Relaxed structures: C2221 Y3TaO7(100) on F-43m CdS(110)

1 cell of Y3TaO7(100) on 3 of CdS(110), with [001] along [1-1-2]; the film is strained by −3.0% and −3.3% in the plane and +3.3% along its normal. The learned potential PET-MAD placed the film on the substrate, for up to three pairs of terminations. DFT then relaxed up to 6 Å on each side of the interface, with the rest of the substrate held and the rest of the film rigid, and the same atoms of each slab alone.

The interface (33 Cd, 70 O, 33 S, 10 Ta and 30 Y atoms), relaxed in r2SCAN+rVV10:
176
Lattice="4.1451 5.862 0 -8.2902 5.862 0 0 0 56" pbc="T T F"
S -2.065 1.59 6.943
S -6.21 7.452 6.943
S -2.065 7.452 6.943
Cd 0.007 0.443 7.592
Cd -4.138 6.305 7.592
Cd 0.007 6.305 7.592
Cd -2.067 2.965 9.04
Cd 2.078 2.965 9.04
Cd -2.067 8.827 9.04
S -4.14 4.418 9.209
S 0.005 4.418 9.209
S -4.14 10.28 9.209
S -2.069 1.511 11.18
S -6.214 7.373 11.18
S -2.069 7.373 11.18
Cd 0.003 0.048 11.274
Cd -4.142 5.91 11.274
Cd 0.003 5.91 11.274
Cd -2.072 2.931 13.285
Cd 2.072 2.931 13.285
S -4.145 4.396 13.285
S 0 4.397 13.285
Cd -2.072 8.793 13.285
S -4.145 10.258 13.285
Cd 0 0 15.357
S -2.073 1.466 15.357
Cd -4.145 5.862 15.357
Cd 0 5.862 15.357
S -6.218 7.327 15.357
S -2.073 7.328 15.357
Cd -2.072 2.931 17.43
Cd 2.072 2.931 17.43
S -4.145 4.396 17.43
S 0 4.397 17.43
Cd -2.072 8.793 17.43
S -4.145 10.258 17.43
Cd 0 0 19.502
S -2.073 1.466 19.502
Cd -4.145 5.862 19.502
Cd 0 5.862 19.502
S -6.218 7.327 19.502
S -2.073 7.328 19.502
Cd -2.072 2.931 21.575
Cd 2.072 2.931 21.575
S -4.145 4.396 21.575
S 0 4.397 21.575
Cd -2.072 8.793 21.575
S -4.145 10.258 21.575
S -6.184 7.22 23.524
Cd -0.03 0.032 23.595
Cd -0.016 5.914 23.589
S -2.084 1.511 23.706
S -2.069 7.361 23.672
Cd -4.079 5.772 23.76
Cd 1.988 2.957 25.443
S -4.103 10.058 25.496
S -0.051 4.411 25.636
Cd -2.139 2.941 25.826
Cd -1.89 8.743 25.807
S -4.082 4.548 26.003
Cd -8.101 5.793 27.299
S -6.271 7.391 27.466
Cd -0.328 5.873 27.65
S -1.937 1.373 27.878
Cd -4.054 6.345 28.044
S -1.935 7.653 28.042
O 0.054 4.497 29.353
Y 0.408 2.226 29.668
Y 2.144 5.166 29.699
O -3.937 11.456 29.782
O -5.904 8.995 30.121
O -4.458 6.518 30.207
O -3.473 9.098 31.323
O -0.79 2.61 31.351
Y -0.83 5.047 31.435
Ta -4.955 7.821 31.37
Ta -7.207 5.109 31.528
O -6.791 7.026 31.492
O -0.867 7.222 31.535
O 1.473 5.784 31.565
O -2.797 4.362 31.78
Y -2.991 2.206 31.893
O -5.664 4.572 32.396
O -4.095 7.16 33.015
O -4.059 11.353 33.043
Y -2.048 8.191 33.063
O -5.944 8.868 33.064
Y 0.291 2.051 33.268
Y -3.782 5.043 33.553
Y 2.041 5.112 33.613
O -1.825 1.602 33.809
O -0.122 4.204 33.768
O -0.012 8.612 33.826
O -1.824 6.249 34.13
Y -5.024 8.033 35.008
O 1.079 1.528 35.336
Ta -3.011 2.156 35.348
O -2.534 4.046 35.335
Ta -0.934 5.129 35.344
O -4.978 5.72 35.301
O 0.762 6.096 35.338
O -2.893 8.758 35.271
O 3.096 4.431 35.382
Y -7.152 5.106 35.609
O -1.76 1.714 36.725
O -0.103 8.5 36.721
O -0.022 4.237 36.923
O -1.842 5.978 36.918
Y -3.919 4.932 37.125
Y 2.057 5.281 37.126
Y 0.303 2.116 37.414
Y -2.165 8.097 37.411
O -6.029 4.533 37.617
O -4.123 11.542 37.619
O -4.225 7.004 37.825
O -5.923 9.072 37.825
Y -0.932 5.106 38.924
O -0.816 2.819 39.193
O -3.069 4.425 39.195
Ta -7.146 5.106 39.188
O 1.206 5.789 39.193
O -6.732 7.012 39.192
O -1.047 7.396 39.193
Ta -5.074 8.037 39.195
O -3.416 9.063 39.194
Y -3.007 2.175 39.456
O -5.905 4.645 40.572
O -4.248 11.431 40.568
O -4.168 7.168 40.77
O -5.987 8.909 40.765
Y 0.226 2.001 40.972
Y -2.088 8.212 40.974
Y -3.842 5.047 41.261
Y 1.98 5.166 41.258
O -1.884 1.602 41.465
O 0.022 8.611 41.467
O -0.08 4.073 41.672
O -1.778 6.141 41.672
Y -5.077 8.037 42.771
Ta -3.002 2.175 43.035
O -2.587 4.081 43.039
O 3.098 4.465 43.04
Ta -0.929 5.106 43.042
O -4.961 5.75 43.04
O 0.729 6.132 43.042
O -7.214 7.356 43.042
O -2.939 8.72 43.04
Y -7.137 5.061 43.362
O -0.224 8.491 44.246
O -1.863 1.738 44.592
O 0.013 4.205 44.585
O -1.859 6.003 44.564
Y -3.916 4.884 44.842
Y 2.126 5.279 44.79
Y 0.291 2.04 45.093
O -6.023 4.444 45.337
Y -2.119 8.057 45.306
O -4.093 11.537 45.309
O -5.826 8.953 45.367
O -4.125 6.882 45.893
Y -0.924 5.103 46.455
O -2.873 4.192 46.586
Ta -5.116 8.139 46.849
O 1.36 5.587 46.907
O -6.754 7.028 46.87
O -0.821 7.287 46.872
Ta -6.824 5.029 47.037
Y -2.904 2.139 47.103
O -0.55 2.915 47.05
O -3.473 9.085 47.123
O -5.373 4.985 48.011
O -3.999 11.402 48.474
Y 0.272 1.855 48.62
O -5.988 8.825 48.568
Y 2.261 5.198 48.746
O -1.89 1.47 49.045

The strained slab of C2221 Y3TaO7(100) alone (70 O, 10 Ta and 30 Y atoms), relaxed in r2SCAN+rVV10:
110
Lattice="4.1451 5.862 0 -8.2902 5.862 0 0 0 33.6" pbc="T T F"
O 0.127 4.302 6.948
Y 2.133 5.018 7.238
Y 0.491 2.136 7.365
O -4.029 11.58 7.424
O -5.799 8.859 7.507
O -4.347 6.438 7.919
O -0.785 2.538 8.932
Y -0.829 5.013 8.909
Ta -4.865 7.768 8.936
O -3.441 9.125 8.868
Ta -7.221 5.128 9.132
O 1.488 5.712 9.088
O -6.728 7.038 9.113
O -0.844 7.197 9.123
O -2.76 4.3 9.401
Y -2.974 2.162 9.542
O -5.692 4.594 10.047
O -4.055 7.188 10.63
O -4.073 11.374 10.629
Y -2.023 8.2 10.668
O -5.941 8.881 10.674
Y 0.313 2.063 10.895
Y -3.764 5.053 11.14
Y 2.034 5.101 11.203
O -1.813 1.59 11.414
O -0.127 4.208 11.357
O 0.002 8.608 11.429
O -1.818 6.273 11.759
Y -5.006 8.046 12.602
O -2.524 4.047 12.929
Ta -0.926 5.134 12.943
O -4.96 5.726 12.895
O 0.772 6.098 12.937
O -7.198 7.395 12.937
O -2.877 8.771 12.87
Ta -2.999 2.157 12.959
O 3.108 4.447 12.973
Y -7.138 5.11 13.211
O -1.746 1.718 14.327
O -0.09 8.504 14.323
O -0.009 4.242 14.525
O -1.828 5.982 14.52
Y -3.905 4.936 14.726
Y 2.071 5.285 14.728
Y 0.317 2.12 15.016
Y -2.151 8.101 15.013
O -6.015 4.537 15.219
O -4.109 11.546 15.221
O -4.212 7.008 15.427
O -5.91 9.076 15.427
Y -0.919 5.11 16.526
O -0.803 2.823 16.795
O -3.055 4.429 16.797
Ta -7.133 5.111 16.79
O 1.219 5.793 16.795
O -6.718 7.016 16.794
O -1.034 7.401 16.795
Ta -5.06 8.041 16.797
O -3.402 9.068 16.796
Y -2.993 2.179 17.058
O -5.891 4.649 18.174
O -4.235 11.435 18.17
O -4.154 7.173 18.372
O -5.973 8.913 18.367
Y 0.24 2.005 18.574
Y -2.074 8.216 18.576
Y -3.828 5.051 18.863
Y 1.994 5.17 18.86
O -1.87 1.606 19.066
O 0.036 8.615 19.069
O -0.066 4.077 19.274
O -1.765 6.145 19.274
Y -5.064 8.041 20.373
Ta -2.988 2.18 20.637
O -2.573 4.085 20.641
O 3.111 4.47 20.642
Ta -0.915 5.11 20.644
O -4.948 5.754 20.642
O 0.743 6.137 20.643
O -7.201 7.36 20.644
O -2.926 8.724 20.642
Y -7.124 5.065 20.964
O -0.211 8.496 21.847
O -1.849 1.742 22.194
O 0.026 4.209 22.187
O -1.846 6.007 22.166
Y -3.903 4.889 22.444
Y 2.139 5.283 22.392
Y 0.305 2.044 22.695
O -6.01 4.448 22.939
Y -2.106 8.061 22.908
O -4.079 11.541 22.911
O -5.812 8.957 22.969
O -4.111 6.886 23.495
Y -0.911 5.107 24.057
O -2.859 4.196 24.188
O 1.374 5.591 24.508
O -6.741 7.032 24.472
O -0.808 7.291 24.474
Ta -5.102 8.143 24.451
Ta -6.811 5.033 24.639
Y -2.89 2.143 24.705
O -0.536 2.919 24.652
O -3.459 9.089 24.724
O -5.36 4.989 25.613
O -3.986 11.406 26.076
Y 0.286 1.859 26.221
O -5.975 8.829 26.17
Y 2.274 5.202 26.348
O -1.877 1.474 26.647

The interface (33 Cd, 70 O, 33 S, 10 Ta and 30 Y atoms), relaxed in r2SCAN+rVV10:
176
Lattice="4.1451 5.862 0 -8.2902 5.862 0 0 0 56" pbc="T T F"
S -2.065 1.59 7.4
S -6.21 7.452 7.4
S -2.065 7.452 7.4
Cd 0.007 0.443 8.049
Cd -4.138 6.305 8.049
Cd 0.007 6.305 8.049
Cd -2.067 2.965 9.497
Cd 2.078 2.965 9.497
Cd -2.067 8.827 9.497
S -4.14 4.418 9.666
S 0.005 4.418 9.666
S -4.14 10.28 9.666
S -2.069 1.511 11.637
S -6.214 7.373 11.637
S -2.069 7.373 11.637
Cd 0.003 0.048 11.731
Cd -4.142 5.91 11.731
Cd 0.003 5.91 11.731
Cd -2.072 2.931 13.742
Cd 2.072 2.931 13.742
S -4.145 4.396 13.742
S 0 4.397 13.742
Cd -2.072 8.793 13.742
S -4.145 10.258 13.742
Cd 0 0 15.814
S -2.073 1.466 15.814
Cd -4.145 5.862 15.814
Cd 0 5.862 15.814
S -6.218 7.327 15.814
S -2.073 7.328 15.814
Cd -2.072 2.931 17.887
Cd 2.072 2.931 17.887
S -4.145 4.396 17.887
S 0 4.397 17.887
Cd -2.072 8.793 17.887
S -4.145 10.258 17.887
Cd 0 0 19.959
S -2.073 1.466 19.959
Cd -4.145 5.862 19.959
Cd 0 5.862 19.959
S -6.218 7.327 19.959
S -2.073 7.328 19.959
Cd -2.072 2.931 22.032
Cd 2.072 2.931 22.032
S -4.145 4.396 22.032
S 0 4.397 22.032
Cd -2.072 8.793 22.032
S -4.145 10.258 22.032
Cd -0.035 0.07 24.007
S -1.991 7.184 23.964
S -2.101 1.495 24.051
Cd 0.097 5.744 24.186
Cd -4.169 5.862 24.154
S -6.237 7.384 24.229
Cd -1.691 8.754 25.843
S -3.921 10.017 25.893
Cd -2.161 3.073 26.096
S 0.027 4.364 26.323
S -4.084 4.655 26.362
Cd -6.12 8.874 26.373
Cd -7.718 6.151 27.245
S 2.349 6.817 27.447
S -1.408 7.952 28.184
Cd -0.004 5.728 28.515
S -6.109 7.412 28.623
Y -5.214 4.678 29.53
Cd -3.309 7.476 29.564
Y -1.25 1.995 29.832
O -0.796 4.151 29.937
O -3.292 5.289 29.979
O 0.973 6.705 30.236
O -0.714 9.151 30.995
O -0.135 1.135 31.402
Ta -1.964 4.76 31.386
O -6.203 5.465 31.406
O -1.536 6.634 31.428
O -3.988 8.341 31.374
O -2.363 2.838 31.567
Ta 0.096 7.625 31.662
O 2.132 4.042 31.772
Y -6.189 7.723 31.782
Y -4.154 10.591 31.93
O -3.239 5.225 32.819
O -0.829 4.306 32.943
O 1.028 6.818 33.195
Y -2.911 7.422 33.216
Y -1.134 2.026 33.325
Y -5.212 4.67 33.418
O -0.887 8.338 33.357
Y 1.209 4.661 33.615
O -5.045 7.08 33.73
O 0.964 2.324 33.804
O -3.291 9.582 33.84
O 3.398 5.75 33.946
Y 0.023 7.645 35.23
O 2.573 3.664 35.321
O -4.204 4.105 35.329
O -6.557 5.7 35.303
Ta -6.145 7.607 35.32
O -1.941 2.454 35.385
O 0.164 5.374 35.417
O -2.149 6.939 35.369
Ta -4.071 10.561 35.36
Y -2.004 4.697 35.599
O 0.895 2.227 36.715
O -4.907 7.165 36.711
O 3.302 5.566 36.913
O -3.169 9.688 36.908
Y 1.222 4.523 37.117
Y -5.237 4.871 37.115
Y -1.169 1.825 37.404
Y -2.846 7.569 37.401
O -0.888 4.123 37.61
O -3.126 5.271 37.607
O 0.913 6.594 37.815
O -0.785 8.661 37.815
Y -4.078 10.56 38.914
O -0.049 1.123 39.183
O -2.424 2.792 39.182
O 2.074 4.014 39.183
Ta -2.009 4.697 39.178
O -6.086 5.378 39.185
O -1.594 6.602 39.184
Ta 0.063 7.628 39.185
O -3.963 8.269 39.183
Y -6.149 7.628 39.447
O -0.762 4.234 40.558
O -3.25 5.158 40.562
O 0.976 6.757 40.755
O -0.843 8.497 40.761
Y -1.091 1.94 40.962
Y -2.923 7.454 40.964
Y 1.299 4.638 41.248
Y -5.314 4.756 41.251
O 1.019 2.34 41.455
O -5.033 7.055 41.457
O 3.36 5.73 41.663
O -3.232 9.525 41.662
Y 0.067 7.629 42.761
O -1.941 2.447 43.032
O 2.551 3.671 43.032
O -4.194 4.054 43.031
O 0.182 5.338 43.03
O -6.569 5.723 43.029
O -2.071 6.945 43.03
Ta -6.154 7.628 43.026
Ta -4.082 10.559 43.032
Y -2.011 4.636 43.364
O -4.892 7.222 44.434
O 0.959 2.189 44.564
O 3.337 5.619 44.558
O -3.16 9.6 44.576
Y 1.199 4.603 44.814
Y -5.155 4.745 44.815
Y -2.757 7.466 45.03
O -0.579 8.365 45.019
O -0.864 4.044 45.28
O -3.099 5.223 45.34
Y -1.188 1.786 45.352
O 1.038 6.487 46.02
O -6.177 5.646 46.495
Y -6.04 7.678 46.494
Y -3.861 10.434 46.554
O -1.549 6.667 46.704
O 2.228 4.016 46.759
Ta -0.093 8.073 46.896
O -2.449 2.886 46.996
Ta -1.794 4.709 47.03
O -3.997 8.114 47.162
O -0.519 0.652 47.265
O -1.496 9.153 47.503
O -0.231 4.478 47.949
Y 1.609 5.743 47.976
O -2.938 5.325 48.418
Y -2.505 7.385 48.518
O 0.028 7.196 48.624

The strained slab of C2221 Y3TaO7(100) alone (70 O, 10 Ta and 30 Y atoms), relaxed in r2SCAN+rVV10:
110
Lattice="4.1451 5.862 0 -8.2902 5.862 0 0 0 32" pbc="T T F"
O -2.363 4.538 6.583
Y -1.39 2.176 6.69
O 0.911 7.039 6.729
Y -4.251 5.62 7.207
O -0.761 9.32 7.234
O -0.031 3.677 7.762
O -0.222 0.916 7.937
O -4.233 7.885 7.877
Ta -0.028 7.897 8.148
O -1.493 6.622 8.171
Ta -1.517 4.705 8.316
O -6.117 5.629 8.352
Y -3.977 10.408 8.379
O -2.398 2.881 8.5
Y -6.424 7.854 8.618
O 2.378 4.081 8.78
O -3.405 5.291 9.137
O 0.854 6.81 9.835
Y -2.948 7.457 9.891
O -0.965 8.547 9.878
Y -1.253 1.975 10.183
O -1.108 4.364 10.207
Y -5.289 4.819 10.318
Y 1.177 4.738 10.433
O -3.335 9.669 10.48
O 0.88 2.334 10.603
O -5.028 7.157 10.563
O 3.298 5.844 10.923
Y -0.04 7.67 11.816
O -2.195 6.966 12.025
O 2.553 3.662 12.101
O -4.189 4.141 12.068
O -6.565 5.7 12.092
Ta -6.15 7.619 12.123
Ta -4.104 10.569 12.128
O -2.03 2.428 12.194
O 0.198 5.469 12.253
Y -2 4.696 12.392
O 0.899 2.226 13.507
O -4.903 7.164 13.503
O 3.306 5.565 13.706
O -3.165 9.687 13.7
Y 1.226 4.522 13.909
Y -5.232 4.87 13.907
Y -1.165 1.825 14.197
Y -2.841 7.568 14.193
O -0.884 4.122 14.402
O -3.122 5.269 14.4
O 0.917 6.593 14.607
O -0.781 8.66 14.608
Y -4.074 10.559 15.706
O -0.045 1.122 15.976
O -2.419 2.791 15.974
O 2.078 4.013 15.975
Ta -2.005 4.696 15.971
O -6.082 5.377 15.977
O -1.59 6.601 15.977
Ta 0.067 7.627 15.977
O -3.959 8.268 15.975
Y -6.144 7.627 16.239
O -0.758 4.233 17.35
O -3.246 5.157 17.354
O 0.98 6.756 17.548
O -0.839 8.496 17.553
Y -1.087 1.939 17.754
Y -2.919 7.453 17.756
Y 1.304 4.637 18.04
Y -5.31 4.755 18.044
O 1.023 2.338 18.247
O -5.029 7.053 18.249
O 3.364 5.729 18.455
O -3.228 9.524 18.454
Y 0.071 7.628 19.553
O -1.937 2.446 19.825
O 2.555 3.67 19.824
O -4.19 4.053 19.823
O 0.186 5.337 19.822
O -6.564 5.722 19.821
O -2.067 6.944 19.823
Ta -6.15 7.627 19.818
Ta -4.078 10.558 19.825
Y -2.007 4.635 20.156
O -4.888 7.221 21.226
O 0.963 2.188 21.356
O 3.341 5.618 21.351
O -3.156 9.599 21.369
Y 1.204 4.602 21.606
Y -5.151 4.744 21.607
Y -2.753 7.465 21.822
O -0.575 8.364 21.811
Y -1.184 1.785 22.145
O -0.859 4.043 22.072
O -3.095 5.222 22.132
O 1.042 6.486 22.812
O -6.173 5.645 23.287
Y -6.036 7.677 23.286
Y -3.857 10.433 23.346
O -1.545 6.666 23.496
O 2.232 4.015 23.551
Ta -0.089 8.072 23.689
O -2.445 2.885 23.788
Ta -1.79 4.708 23.823
O -3.993 8.113 23.954
O -0.515 0.651 24.057
O -1.491 9.152 24.296
O -0.226 4.477 24.741
Y 1.613 5.742 24.768
O -2.934 5.324 25.21
Y -2.501 7.384 25.31
O 0.032 7.195 25.417
